Relaxed structures: Fm-3m YH2(111) on Ia-3 Gd2O3(110)

15 cells of YH2(111) on 2 of Gd2O3(110), with [1-32] along [1-1-1]; the film is strained by −2.7% and −4.7% in the plane and +1.4% along its normal. The learned potential PET-MAD placed the film on the substrate, for up to three pairs of terminations. DFT then relaxed up to 6 Å on each side of the interface, with the rest of the substrate held and the rest of the film rigid, and the same atoms of each slab alone.

The interface (80 Gd, 120 H, 120 O and 60 Y atoms), relaxed in r2SCAN+rVV10:
380
Lattice="9.281 0 0 3.0936 17.5004 0 0 0 43.2" pbc="T T F"
O 5.227 0.868 6.612
O 2.133 9.618 6.612
Gd 1.771 5.185 6.684
O 3.972 5.198 6.73
O 5.501 8.121 6.652
Gd 7.958 13.935 6.684
O 10.16 13.948 6.73
O 11.689 16.871 6.652
O 8.865 5.6 6.842
O 5.771 14.35 6.842
Gd 4.447 2.975 6.879
Gd 7.497 7.336 6.883
Gd 10.635 11.725 6.879
Gd 4.403 16.086 6.883
Gd 7.387 1.198 7.034
O 2.098 3.131 6.956
O 6.569 3.303 7.018
Gd 4.294 9.949 7.034
O 8.285 11.882 6.956
O 3.475 12.053 7.018
Gd 4.451 6.703 8.231
O 8.517 8.646 8.211
Gd 10.639 15.453 8.231
O 5.423 17.396 8.211
O 2.084 6.516 8.353
O 8.271 15.266 8.353
O 8.79 2.303 8.504
Gd 7.774 4.33 8.468
Gd 10.799 8.736 8.532
O 5.696 11.053 8.504
Gd 4.681 13.081 8.468
Gd 7.705 17.487 8.532
O 6.686 6.398 8.639
O 3.593 15.149 8.639
Gd 1.705 2.024 8.812
Gd 7.893 10.774 8.812
O 6.862 0.111 8.877
O 4.056 2.179 8.879
O 3.769 8.861 8.877
O 10.243 10.929 8.879
Gd 7.948 7.495 10.234
Gd 4.854 16.245 10.234
O 6.68 3.291 10.275
O 4.108 5.671 10.253
O 3.587 12.041 10.275
O 10.296 14.421 10.253
Gd 7.919 1.392 10.441
O 8.806 5.331 10.364
Gd 1.743 5.739 10.45
Gd 4.826 10.142 10.441
O 5.712 14.081 10.364
Gd 7.931 14.49 10.45
O 2.074 3.515 10.512
O 8.261 12.266 10.512
O 0.865 0.794 10.613
O 10.114 7.917 10.597
O 7.052 9.545 10.613
O 7.021 16.668 10.597
Gd 4.456 3.442 10.671
Gd 10.643 12.193 10.671
Gd 7.54 4.512 12.043
O 3.95 8.743 11.961
Gd 4.447 13.262 12.043
O 10.137 17.493 11.961
O 6.926 6.802 12.055
O 3.833 15.552 12.055
O 3.833 1.873 12.186
O 10.02 10.623 12.186
Gd 1.547 2.188 12.28
Gd 4.641 6.563 12.28
Gd 7.734 10.938 12.28
Gd 10.828 15.313 12.28
O 8.542 2.502 12.375
O 5.448 11.252 12.375
O 2.355 6.324 12.505
Gd 1.741 8.613 12.518
O 8.542 15.074 12.505
Gd 7.928 17.363 12.518
O 5.331 4.383 12.6
O 11.519 13.133 12.6
Gd 7.928 0.957 13.937
Gd 4.835 9.707 13.937
O 2.238 3.554 14.009
O 8.425 5.189 14.022
O 8.425 12.304 14.009
O 5.331 13.939 14.022
O 1.01 0.875 14.103
O 7.197 9.626 14.103
Gd 4.447 3.007 14.175
Gd 7.54 7.382 14.175
O 9.77 7.807 14.246
Gd 10.634 11.757 14.175
Gd 4.447 16.132 14.175
O 6.676 16.557 14.246
O 5.699 1.107 14.341
O 5.177 7.485 14.328
O 2.605 9.857 14.341
O 11.364 16.235 14.328
Gd 1.353 5.606 14.412
Gd 7.54 14.356 14.412
O 8.271 2.14 15.844
Gd 1.353 2.325 15.832
O 5.448 4.3 15.75
O 5.177 10.891 15.844
Gd 7.54 11.075 15.832
O 2.355 13.05 15.75
O 2.605 6.7 15.975
O 8.792 15.45 15.975
Gd 4.641 0 16.069
Gd 7.734 4.375 16.069
Gd 1.547 8.75 16.069
Gd 4.641 13.125 16.069
O 3.582 2.05 16.164
O 9.77 10.8 16.164
Gd 4.835 6.426 16.307
O 7.197 6.61 16.294
Gd 11.022 15.176 16.307
O 4.104 15.36 16.294
O 10.02 4.45 16.389
O 6.926 13.201 16.389
Gd 4.835 3.144 17.726
Gd 11.022 11.894 17.726
O 1.01 1.265 17.811
O 9.77 7.643 17.798
O 7.197 10.015 17.811
O 6.676 16.393 17.798
O 5.699 0.943 17.892
O 2.605 9.694 17.892
Gd 7.928 1.368 17.964
Gd 1.741 5.743 17.964
O 5.177 7.875 18.035
Gd 4.835 10.118 17.964
Gd 7.928 14.493 17.964
O 11.364 16.625 18.035
O 7.043 3.562 18.117
O 3.95 5.196 18.13
O 3.95 12.312 18.117
O 10.137 13.946 18.13
Gd 7.54 7.794 18.201
Gd 4.447 16.544 18.201
O 0.85 4.341 19.517
O 7.023 13.109 19.523
Gd 4.473 0.141 19.635
O 3.866 2.413 19.641
Gd 10.609 8.9 19.61
O 6.883 6.238 19.734
O 10.021 11.178 19.666
Gd 4.602 6.569 19.837
Gd 7.717 10.951 19.835
O 3.863 14.994 19.793
Gd 1.578 2.153 19.86
O 2.327 6.893 19.937
Gd 10.869 15.303 19.866
O 8.58 15.628 19.924
O 8.561 1.937 20.081
Gd 7.937 4.224 20.063
O 5.419 10.658 20.143
Gd 4.834 12.961 20.087
O 5.344 17.482 20.134
O 8.375 8.735 20.184
Gd 1.731 5.297 21.485
Gd 8.013 14.132 21.525
O 5.446 0.866 21.604
O 4.071 5.234 21.585
O 2.176 9.57 21.62
Gd 7.429 7.37 21.722
O 5.229 7.893 21.685
O 10.358 13.969 21.667
O 11.593 16.657 21.658
Gd 4.526 3.031 21.784
O 6.742 3.469 21.843
Gd 4.537 16.165 21.832
O 2.205 3.109 21.888
O 8.735 5.551 21.875
Gd 10.596 11.731 21.863
O 8.285 11.866 21.872
O 3.566 12.169 21.886
O 5.745 14.212 21.907
Gd 7.677 1.273 22.091
Gd 4.379 9.941 22.157
O 2.529 0.184 23.012
O 8.401 8.622 23.186
O 8.464 15.492 23.169
O 9.007 2.567 23.31
O 1.99 6.441 23.319
Gd 4.253 6.659 23.362
Gd 10.727 15.511 23.391
Gd 7.796 4.437 23.523
Gd 10.643 8.584 23.46
O 5.679 11.101 23.516
Gd 4.731 13.133 23.483
Gd 4.748 0.047 23.551
Gd 7.835 10.646 23.622
Gd 1.851 2.086 23.76
O 3.72 15.103 23.882
O 7.156 0.118 24.039
O 4.33 2.344 23.966
O 6.265 5.989 24.031
O 10.06 10.808 23.983
O 3.554 8.687 24.086
H 9.506 5.138 25.535
H 6.665 3.888 25.559
H 3.804 6.339 25.62
H 11.233 15.634 25.642
H 5.395 0.419 25.723
H 10.39 8.668 25.704
H 11.171 12.503 25.729
H 5.005 13.303 25.723
H 5.628 17.07 25.739
H 9.279 1.726 25.765
H 2.68 2.857 25.779
H 7.13 7.771 25.804
H 7.664 11.142 25.789
H 8.265 14.604 25.885
H 4.507 10.113 25.977
Y 4.917 2.517 26.209
Y 4.17 15.373 26.23
Y 7.633 0.198 26.269
Y 5.877 5.99 26.357
Y 3.217 8.419 26.414
Y 9.787 10.78 26.402
Y 2.373 4.878 26.623
Y 9.044 7.223 26.69
Y 8.445 3.599 26.798
Y 6.418 9.56 26.805
Y 6.977 13.052 26.787
Y 10.218 14.178 26.837
Y 3.712 11.892 26.854
Y 7.458 16.463 26.861
Y 1.74 1.311 26.963
H 6.933 2.069 27.192
H 4.452 4.456 27.153
H 3.406 17.173 27.224
H 7.763 5.593 27.342
H 1.835 6.863 27.274
H 5.128 7.885 27.287
H 2.402 10.251 27.309
H 6.056 14.918 27.337
H 3.825 1.003 27.411
H 8.51 9.202 27.353
H 8.974 12.541 27.391
H 3.02 13.902 27.385
H 9.552 16.189 27.389
H 1.15 3.314 27.483
H 5.713 11.481 27.497
H 5.1 2.495 28.743
H 5.749 5.995 28.726
H 7.728 0.153 28.758
H 2.454 4.854 28.78
H 9.064 7.204 28.826
H 3.08 8.336 28.753
H 9.687 10.676 28.783
H 4.232 15.354 28.79
H 8.386 3.682 28.901
H 6.386 9.509 28.911
H 3.682 11.853 28.945
H 6.959 13.014 28.909
H 10.273 14.191 28.933
H 7.548 16.538 28.949
H 1.777 1.351 29.03
Y 4.456 4.425 29.535
Y 7.085 2.076 29.573
Y 7.723 5.637 29.621
Y 1.779 6.774 29.608
Y 5.061 7.918 29.597
Y 8.393 9.126 29.644
Y 2.375 10.252 29.62
Y 8.977 12.579 29.648
Y 6.216 14.953 29.638
Y 3.54 17.243 29.607
Y 3.805 0.978 29.681
Y 1.119 3.313 29.691
Y 5.677 11.431 29.705
Y 2.995 13.794 29.67
Y 9.549 16.113 29.673
H 5.798 0.545 30.444
H 9.08 1.706 30.45
H 6.433 4.032 30.415
H 3.769 6.344 30.413
H 7.058 7.55 30.443
H 10.376 8.687 30.436
H 11.549 15.698 30.449
H 3.137 2.911 30.453
H 9.724 5.243 30.455
H 4.371 9.836 30.452
H 7.683 11.029 30.466
H 10.978 12.186 30.456
H 4.981 13.364 30.468
H 8.246 14.52 30.463
H 5.557 16.89 30.456
H 3.81 0.938 31.867
H 7.11 2.104 31.867
H 1.129 3.271 31.867
H 4.428 4.438 31.867
H 7.728 5.604 31.867
H 1.747 6.771 31.867
H 5.047 7.938 31.867
H 8.347 9.105 31.867
H 2.366 10.271 31.867
H 5.666 11.438 31.867
H 8.966 12.605 31.867
H 2.985 13.771 31.867
H 6.285 14.938 31.867
H 9.585 16.105 31.867
H 3.603 17.271 31.867
Y 5.808 0.537 32.666
Y 9.107 1.704 32.666
Y 3.127 2.87 32.666
Y 6.426 4.037 32.666
Y 9.726 5.204 32.666
Y 3.745 6.37 32.666
Y 7.045 7.537 32.666
Y 10.345 8.704 32.666
Y 4.364 9.87 32.666
Y 7.664 11.037 32.666
Y 10.964 12.204 32.666
Y 4.983 13.37 32.666
Y 8.283 14.537 32.666
Y 11.583 15.704 32.666
Y 5.601 16.87 32.666
H 7.805 0.133 33.493
H 1.824 1.3 33.493
H 5.124 2.466 33.493
H 8.424 3.633 33.493
H 2.443 4.8 33.493
H 5.742 5.966 33.493
H 9.042 7.133 33.493
H 3.061 8.3 33.493
H 6.361 9.466 33.493
H 9.661 10.633 33.493
H 3.68 11.8 33.493
H 6.98 12.966 33.493
H 10.28 14.133 33.493
H 4.299 15.3 33.493
H 7.599 16.466 33.493
H 5.807 0.523 34.938
H 9.107 1.69 34.938
H 3.126 2.857 34.938
H 6.426 4.024 34.938
H 9.726 5.19 34.938
H 3.745 6.357 34.938
H 7.045 7.524 34.938
H 10.345 8.69 34.938
H 4.363 9.857 34.938
H 7.663 11.024 34.938
H 10.963 12.19 34.938
H 4.982 13.357 34.938
H 8.282 14.524 34.938
H 11.582 15.691 34.938
H 5.601 16.857 34.938
Y 7.802 0.122 35.682
Y 1.821 1.289 35.682
Y 5.121 2.456 35.682
Y 8.421 3.623 35.682
Y 2.439 4.789 35.682
Y 5.739 5.956 35.682
Y 9.039 7.123 35.682
Y 3.058 8.289 35.682
Y 6.358 9.456 35.682
Y 9.658 10.623 35.682
Y 3.677 11.789 35.682
Y 6.977 12.956 35.682
Y 10.277 14.123 35.682
Y 4.296 15.29 35.682
Y 7.596 16.456 35.682
H 3.815 0.884 36.665
H 7.115 2.051 36.665
H 1.134 3.217 36.665
H 4.434 4.384 36.665
H 7.734 5.551 36.665
H 1.753 6.718 36.665
H 5.053 7.884 36.665
H 8.353 9.051 36.665
H 2.372 10.218 36.665
H 5.671 11.384 36.665
H 8.971 12.551 36.665
H 2.99 13.718 36.665
H 6.29 14.884 36.665
H 9.59 16.051 36.665
H 3.609 17.218 36.665

The strained slab of Fm-3m YH2(111) alone (120 H and 60 Y atoms), relaxed in r2SCAN+rVV10:
180
Lattice="9.281 0 0 3.0936 17.5004 0 0 0 25.6" pbc="T T F"
H 5.783 0.563 7.327
H 9.083 1.73 7.327
H 3.102 2.897 7.327
H 6.402 4.063 7.327
H 9.701 5.23 7.327
H 3.72 6.397 7.327
H 7.02 7.564 7.327
H 10.32 8.73 7.327
H 4.339 9.897 7.327
H 7.639 11.064 7.327
H 10.939 12.23 7.327
H 4.958 13.397 7.327
H 8.258 14.564 7.327
H 11.558 15.73 7.327
H 5.577 16.897 7.327
Y 7.781 0.163 8.325
Y 1.8 1.33 8.325
Y 5.099 2.497 8.325
Y 8.399 3.663 8.325
Y 2.418 4.83 8.325
Y 5.718 5.997 8.325
Y 9.018 7.163 8.325
Y 3.037 8.33 8.325
Y 6.337 9.497 8.325
Y 9.637 10.663 8.325
Y 3.656 11.83 8.325
Y 6.956 12.997 8.325
Y 10.256 14.163 8.325
Y 4.274 15.33 8.325
Y 7.574 16.497 8.325
H 3.799 0.926 9.022
H 7.098 2.092 9.022
H 1.117 3.259 9.022
H 4.417 4.426 9.022
H 7.717 5.593 9.022
H 1.736 6.759 9.022
H 5.036 7.926 9.022
H 8.336 9.093 9.022
H 2.355 10.259 9.022
H 5.655 11.426 9.022
H 8.955 12.593 9.022
H 2.974 13.759 9.022
H 6.274 14.926 9.022
H 9.573 16.093 9.022
H 3.592 17.259 9.022
H 7.782 0.15 10.48
H 1.8 1.317 10.48
H 5.1 2.483 10.48
H 8.4 3.65 10.48
H 2.419 4.817 10.48
H 5.719 5.983 10.48
H 9.019 7.15 10.48
H 3.038 8.317 10.48
H 6.338 9.483 10.48
H 9.638 10.65 10.48
H 3.657 11.817 10.48
H 6.957 12.983 10.48
H 10.257 14.15 10.48
H 4.275 15.317 10.48
H 7.575 16.483 10.48
Y 3.798 0.912 11.29
Y 7.098 2.078 11.29
Y 1.117 3.245 11.29
Y 4.416 4.412 11.291
Y 7.716 5.578 11.29
Y 1.735 6.745 11.291
Y 5.035 7.912 11.29
Y 8.335 9.079 11.29
Y 2.354 10.245 11.29
Y 5.654 11.412 11.29
Y 8.954 12.579 11.29
Y 2.973 13.745 11.291
Y 6.272 14.912 11.291
Y 9.572 16.079 11.29
Y 3.591 17.245 11.291
H 5.798 0.506 12.098
H 9.098 1.673 12.098
H 3.117 2.84 12.098
H 6.417 4.006 12.098
H 9.716 5.173 12.098
H 3.735 6.34 12.098
H 7.035 7.506 12.098
H 10.335 8.673 12.098
H 4.354 9.84 12.098
H 7.654 11.007 12.098
H 10.954 12.173 12.098
H 4.973 13.34 12.098
H 8.273 14.507 12.098
H 11.572 15.673 12.098
H 5.591 16.84 12.098
H 3.8 0.904 13.517
H 7.1 2.07 13.517
H 1.119 3.237 13.517
H 4.419 4.404 13.517
H 7.718 5.57 13.517
H 1.737 6.737 13.517
H 5.037 7.904 13.517
H 8.337 9.07 13.517
H 2.356 10.237 13.517
H 5.656 11.404 13.517
H 8.956 12.57 13.517
H 2.975 13.737 13.517
H 6.275 14.904 13.517
H 9.575 16.07 13.517
H 3.594 17.237 13.517
Y 5.798 0.502 14.316
Y 9.098 1.669 14.316
Y 3.117 2.836 14.316
Y 6.417 4.003 14.316
Y 9.716 5.169 14.316
Y 3.735 6.336 14.316
Y 7.035 7.503 14.316
Y 10.335 8.669 14.316
Y 4.354 9.836 14.316
Y 7.654 11.003 14.316
Y 10.954 12.169 14.316
Y 4.973 13.336 14.316
Y 8.273 14.503 14.316
Y 11.573 15.67 14.316
Y 5.591 16.836 14.316
H 7.795 0.099 15.142
H 1.814 1.265 15.142
H 5.114 2.432 15.142
H 8.414 3.599 15.142
H 2.433 4.765 15.142
H 5.733 5.932 15.142
H 9.033 7.099 15.142
H 3.051 8.265 15.142
H 6.351 9.432 15.142
H 9.651 10.599 15.142
H 3.67 11.765 15.142
H 6.97 12.932 15.142
H 10.27 14.099 15.142
H 4.289 15.265 15.142
H 7.589 16.432 15.142
H 5.797 0.489 16.588
H 9.097 1.656 16.588
H 3.116 2.823 16.588
H 6.416 3.989 16.588
H 9.716 5.156 16.588
H 3.735 6.323 16.588
H 7.035 7.489 16.588
H 10.335 8.656 16.588
H 4.354 9.823 16.588
H 7.653 10.989 16.588
H 10.953 12.156 16.588
H 4.972 13.323 16.588
H 8.272 14.489 16.588
H 11.572 15.656 16.588
H 5.591 16.823 16.588
Y 7.792 0.088 17.332
Y 1.811 1.255 17.332
Y 5.111 2.422 17.332
Y 8.411 3.588 17.332
Y 2.429 4.755 17.332
Y 5.729 5.922 17.332
Y 9.029 7.088 17.332
Y 3.048 8.255 17.332
Y 6.348 9.422 17.332
Y 9.648 10.588 17.332
Y 3.667 11.755 17.332
Y 6.967 12.922 17.332
Y 10.267 14.088 17.332
Y 4.286 15.255 17.332
Y 7.586 16.422 17.332
H 3.805 0.85 18.314
H 7.105 2.017 18.314
H 1.124 3.183 18.314
H 4.424 4.35 18.314
H 7.724 5.517 18.314
H 1.743 6.683 18.314
H 5.043 7.85 18.314
H 8.343 9.017 18.314
H 2.362 10.183 18.314
H 5.662 11.35 18.314
H 8.961 12.517 18.314
H 2.98 13.684 18.314
H 6.28 14.85 18.314
H 9.58 16.017 18.314
H 3.599 17.183 18.314

The interface (80 Gd, 120 H, 120 O and 60 Y atoms), relaxed in r2SCAN+rVV10:
380
Lattice="9.281 0 0 3.0936 17.5004 0 0 0 43.2" pbc="T T F"
O 0.875 4.303 6.63
O 7.063 13.053 6.63
O 3.855 2.333 6.696
O 10.042 11.083 6.696
Gd 4.344 0.209 6.83
Gd 10.531 8.959 6.83
O 6.716 5.975 6.861
O 2.48 7.079 6.91
O 3.622 14.725 6.861
O 8.668 15.829 6.91
Gd 1.564 2.264 7.004
Gd 4.66 6.597 7.019
Gd 7.751 11.014 7.004
Gd 10.847 15.347 7.019
O 2.286 0.023 7.231
O 8.636 2.017 7.202
Gd 8.044 4.229 7.166
O 8.473 8.773 7.231
O 5.543 10.767 7.202
Gd 4.95 12.979 7.166
Gd 1.751 5.41 8.324
Gd 7.938 14.16 8.324
O 5.312 7.934 8.537
O 11.499 16.684 8.537
O 5.322 0.85 8.612
O 4.087 5.288 8.601
Gd 7.532 7.345 8.614
O 2.228 9.601 8.612
O 10.274 14.038 8.601
Gd 4.438 16.096 8.614
Gd 4.469 3.035 8.705
Gd 10.656 11.785 8.705
O 6.683 3.417 8.835
O 8.815 5.474 8.849
O 3.59 12.168 8.835
O 5.721 14.224 8.849
Gd 7.563 1.28 8.936
O 2.132 3.162 8.905
Gd 4.469 10.03 8.936
O 8.32 11.912 8.905
O 8.542 8.64 10.248
O 5.448 17.39 10.248
O 2.097 6.539 10.328
O 8.285 15.289 10.328
Gd 4.433 6.729 10.374
Gd 10.62 15.48 10.374
O 8.81 2.337 10.506
O 5.716 11.087 10.506
Gd 4.632 0 10.599
Gd 7.743 4.38 10.587
O 6.663 6.421 10.648
Gd 10.819 8.751 10.599
Gd 4.649 13.13 10.587
O 3.569 15.171 10.648
Gd 1.75 2.035 10.813
O 4.095 2.215 10.822
Gd 7.938 10.786 10.813
O 10.282 10.966 10.822
O 6.93 0.077 10.905
O 3.837 8.827 10.905
Gd 7.928 7.519 12.187
Gd 4.835 16.269 12.187
O 6.676 3.268 12.259
O 4.104 5.64 12.272
O 3.582 12.018 12.259
O 10.291 14.39 12.272
Gd 7.928 1.368 12.425
O 8.792 5.319 12.353
Gd 1.741 5.743 12.425
Gd 4.835 10.118 12.425
O 5.699 14.069 12.353
Gd 7.928 14.493 12.425
O 2.083 3.5 12.497
O 8.271 12.25 12.497
O 0.856 0.821 12.591
O 10.137 7.937 12.578
O 7.043 9.571 12.591
O 7.043 16.687 12.578
Gd 4.447 3.418 12.662
Gd 10.634 12.169 12.662
O 3.95 8.743 14
O 10.137 17.493 14
Gd 7.54 4.512 14.082
O 6.926 6.802 14.094
Gd 4.447 13.262 14.082
O 3.833 15.552 14.094
O 3.833 1.873 14.225
O 10.02 10.623 14.225
Gd 1.547 2.188 14.319
Gd 4.641 6.563 14.319
Gd 7.734 10.938 14.319
Gd 10.828 15.313 14.319
O 8.542 2.502 14.414
O 5.448 11.252 14.414
O 2.355 6.324 14.544
O 8.542 15.074 14.544
O 5.331 4.383 14.639
Gd 1.741 8.613 14.557
O 11.519 13.133 14.639
Gd 7.928 17.363 14.557
Gd 7.928 0.957 15.976
O 2.238 3.554 16.048
Gd 4.835 9.707 15.976
O 8.425 12.304 16.048
O 1.01 0.875 16.142
O 8.425 5.189 16.061
O 7.197 9.626 16.142
O 5.331 13.939 16.061
Gd 4.447 3.007 16.214
Gd 7.54 7.382 16.214
Gd 10.634 11.757 16.214
Gd 4.447 16.132 16.214
O 9.77 7.807 16.285
O 6.676 16.557 16.285
O 5.699 1.107 16.38
O 5.177 7.485 16.367
O 2.605 9.857 16.38
O 11.364 16.235 16.367
Gd 1.353 5.606 16.451
Gd 7.54 14.356 16.451
O 5.448 4.3 17.789
O 2.355 13.05 17.789
O 8.271 2.14 17.883
Gd 1.353 2.325 17.871
O 5.177 10.891 17.883
Gd 7.54 11.075 17.871
O 2.605 6.7 18.014
O 8.792 15.45 18.014
Gd 4.641 0 18.108
Gd 7.734 4.375 18.108
Gd 1.547 8.75 18.108
Gd 4.641 13.125 18.108
O 3.582 2.05 18.203
O 9.77 10.8 18.203
Gd 4.835 6.426 18.346
O 7.197 6.61 18.333
Gd 11.022 15.176 18.346
O 4.104 15.36 18.333
O 10.02 4.45 18.428
O 6.926 13.201 18.428
Gd 4.873 3.155 19.721
O 9.756 7.63 19.845
O 7.167 10.002 19.84
Gd 11.002 11.898 19.781
O 6.658 16.405 19.817
O 5.727 0.955 19.906
O 1.028 1.306 19.893
Gd 7.954 1.409 20.012
Gd 1.77 5.739 19.992
O 5.194 7.872 20.019
O 2.573 9.684 19.97
Gd 4.797 10.108 19.967
Gd 7.92 14.491 20
O 3.963 5.188 20.145
O 3.939 12.329 20.104
O 11.353 16.659 20.078
O 7.092 3.606 20.23
Gd 7.519 7.799 20.209
O 10.124 13.965 20.167
Gd 4.413 16.576 20.2
O 3.809 2.412 21.546
Gd 4.464 0.138 21.627
O 9.84 11.074 21.553
O 7.013 13.116 21.62
O 0.966 4.372 21.663
Gd 10.557 8.841 21.683
O 6.987 6.241 21.838
O 3.771 15.052 21.788
Gd 4.659 6.604 21.908
O 2.409 6.913 21.933
Gd 7.58 10.884 21.934
Gd 1.615 2.2 22
Gd 10.718 15.29 21.997
O 8.447 15.632 21.99
O 8.613 2.008 22.147
O 5.359 10.721 22.054
Gd 4.715 12.977 22.118
O 2.257 0.007 22.244
O 8.358 8.733 22.232
Gd 8.046 4.306 22.282
O 5.364 8.134 23.34
O 3.248 11.92 23.252
O 10.001 13.802 23.393
O 5.495 0.959 23.457
Gd 4.605 3.092 23.508
Gd 1.922 5.344 23.499
Gd 7.794 14 23.505
O 4.219 5.287 23.647
Gd 10.413 11.691 23.582
Gd 4.394 16.121 23.616
Gd 7.468 7.401 23.679
Gd 7.551 1.169 23.836
O 1.905 9.462 23.849
Gd 4.136 9.918 23.785
O 11.523 16.598 23.816
O 2.408 3.173 24.02
O 6.799 3.525 23.998
O 9.004 5.721 24.03
O 8.038 11.756 24.024
O 5.48 14.225 24.048
H 6.089 6.606 25.607
H 8.847 7.834 25.597
H 6.219 9.887 25.621
H 4.947 2.83 25.729
H 2.358 5.373 25.725
H 7.315 13.645 25.738
H 3.491 8.929 25.799
H 9.972 11.261 25.753
H 4.365 15.907 25.827
H 7.544 16.823 25.764
H 1.694 1.611 25.917
H 8.604 3.934 25.894
H 3.801 12.119 25.853
H 10.28 14.59 25.927
H 7.752 0.736 25.974
Y 6.537 4.394 26.165
Y 10.572 9.188 26.245
Y 7.803 11.538 26.28
Y 5.141 13.864 26.341
Y 2.965 3.314 26.477
Y 9.655 5.764 26.474
Y 3.875 6.841 26.477
Y 11.596 16.231 26.532
Y 5.721 1.002 26.736
Y 11.128 12.731 26.819
Y 5.598 17.363 26.85
Y 9.125 2.156 26.905
Y 7.103 8.097 26.881
Y 8.39 15.054 26.905
Y 4.504 10.39 26.996
H 4.512 4.853 27.134
H 1.835 7.276 27.181
H 8.552 9.682 27.208
H 7.671 6.026 27.296
H 5.9 12.027 27.273
H 3.181 14.348 27.288
H 3.764 1.503 27.409
H 7.029 2.623 27.356
H 1.093 3.856 27.396
H 2.414 10.71 27.404
H 9.045 13.031 27.398
H 6.311 15.376 27.414
H 9.67 16.658 27.43
H 0.499 0.194 27.491
H 5.086 8.359 27.464
H 6.472 4.526 28.736
H 9.764 5.713 28.745
H 3.798 6.859 28.702
H 10.413 9.235 28.737
H 3.158 3.395 28.752
H 7.77 11.566 28.777
H 5.08 13.889 28.785
H 11.643 16.213 28.819
H 5.822 1.077 28.872
H 11.037 12.69 28.915
H 5.615 17.368 28.95
H 9.123 2.23 28.986
H 7.111 8.02 28.955
H 8.348 15.034 28.985
H 4.445 10.378 29.055
Y 4.488 4.947 29.535
Y 1.783 7.303 29.522
Y 1.19 3.809 29.646
Y 7.783 6.057 29.617
Y 8.424 9.646 29.576
Y 5.784 11.985 29.614
Y 3.081 14.29 29.607
Y 0.535 0.278 29.709
Y 3.825 1.467 29.662
Y 7.114 2.643 29.669
Y 5.097 8.405 29.699
Y 2.419 10.754 29.681
Y 9.039 13.096 29.684
Y 6.337 15.445 29.684
Y 9.659 16.642 29.667
H 5.119 3.046 30.437
H 8.467 4.178 30.448
H 2.5 5.39 30.407
H 5.782 6.478 30.437
H 9.087 7.685 30.421
H 9.709 11.171 30.45
H 7.821 0.715 30.479
H 1.839 1.876 30.475
H 3.083 8.818 30.454
H 6.424 10.015 30.457
H 3.754 12.355 30.455
H 7.046 13.532 30.461
H 10.355 14.696 30.455
H 4.336 15.849 30.46
H 7.638 17.039 30.47
H 0.562 0.29 31.873
H 3.862 1.457 31.873
H 7.162 2.623 31.873
H 1.181 3.79 31.873
H 4.481 4.957 31.873
H 7.781 6.123 31.873
H 1.8 7.29 31.873
H 5.099 8.457 31.873
H 8.399 9.623 31.873
H 2.418 10.79 31.873
H 5.718 11.957 31.873
H 9.018 13.123 31.873
H 3.037 14.29 31.873
H 6.337 15.457 31.873
H 9.637 16.624 31.873
Y 7.845 0.691 32.672
Y 1.864 1.857 32.672
Y 5.164 3.024 32.672
Y 8.464 4.191 32.672
Y 2.483 5.358 32.672
Y 5.783 6.524 32.672
Y 9.082 7.691 32.672
Y 3.102 8.858 32.672
Y 6.401 10.024 32.672
Y 9.701 11.191 32.672
Y 3.72 12.358 32.672
Y 7.02 13.524 32.672
Y 10.32 14.691 32.672
Y 4.339 15.858 32.672
Y 7.639 17.024 32.672
H 5.848 1.095 33.498
H 9.148 2.261 33.498
H 3.167 3.428 33.498
H 6.466 4.595 33.498
H 9.766 5.762 33.498
H 3.785 6.928 33.498
H 7.085 8.095 33.498
H 10.385 9.262 33.498
H 4.404 10.428 33.498
H 7.704 11.595 33.498
H 11.004 12.762 33.498
H 5.023 13.928 33.498
H 8.323 15.095 33.498
H 11.623 16.262 33.498
H 5.642 17.428 33.498
H 7.846 0.704 34.944
H 1.865 1.871 34.944
H 5.164 3.038 34.944
H 8.464 4.204 34.944
H 2.483 5.371 34.944
H 5.783 6.538 34.944
H 9.083 7.704 34.944
H 3.102 8.871 34.944
H 6.402 10.038 34.944
H 9.702 11.204 34.944
H 3.721 12.371 34.944
H 7.021 13.538 34.944
H 10.32 14.704 34.944
H 4.339 15.871 34.944
H 7.639 17.038 34.944
Y 5.851 1.105 35.688
Y 9.151 2.272 35.688
Y 3.17 3.439 35.688
Y 6.47 4.605 35.688
Y 9.77 5.772 35.688
Y 3.788 6.939 35.688
Y 7.088 8.105 35.688
Y 10.388 9.272 35.688
Y 4.407 10.439 35.688
Y 7.707 11.605 35.688
Y 11.007 12.772 35.688
Y 5.026 13.939 35.688
Y 8.326 15.105 35.688
Y 11.626 16.272 35.688
Y 5.645 17.439 35.688
H 0.557 0.344 36.67
H 3.856 1.51 36.67
H 7.156 2.677 36.67
H 1.175 3.844 36.67
H 4.475 5.01 36.67
H 7.775 6.177 36.67
H 1.794 7.344 36.67
H 5.094 8.51 36.67
H 8.394 9.677 36.67
H 2.413 10.844 36.67
H 5.713 12.01 36.67
H 9.012 13.177 36.67
H 3.032 14.344 36.67
H 6.331 15.511 36.67
H 9.631 16.677 36.67
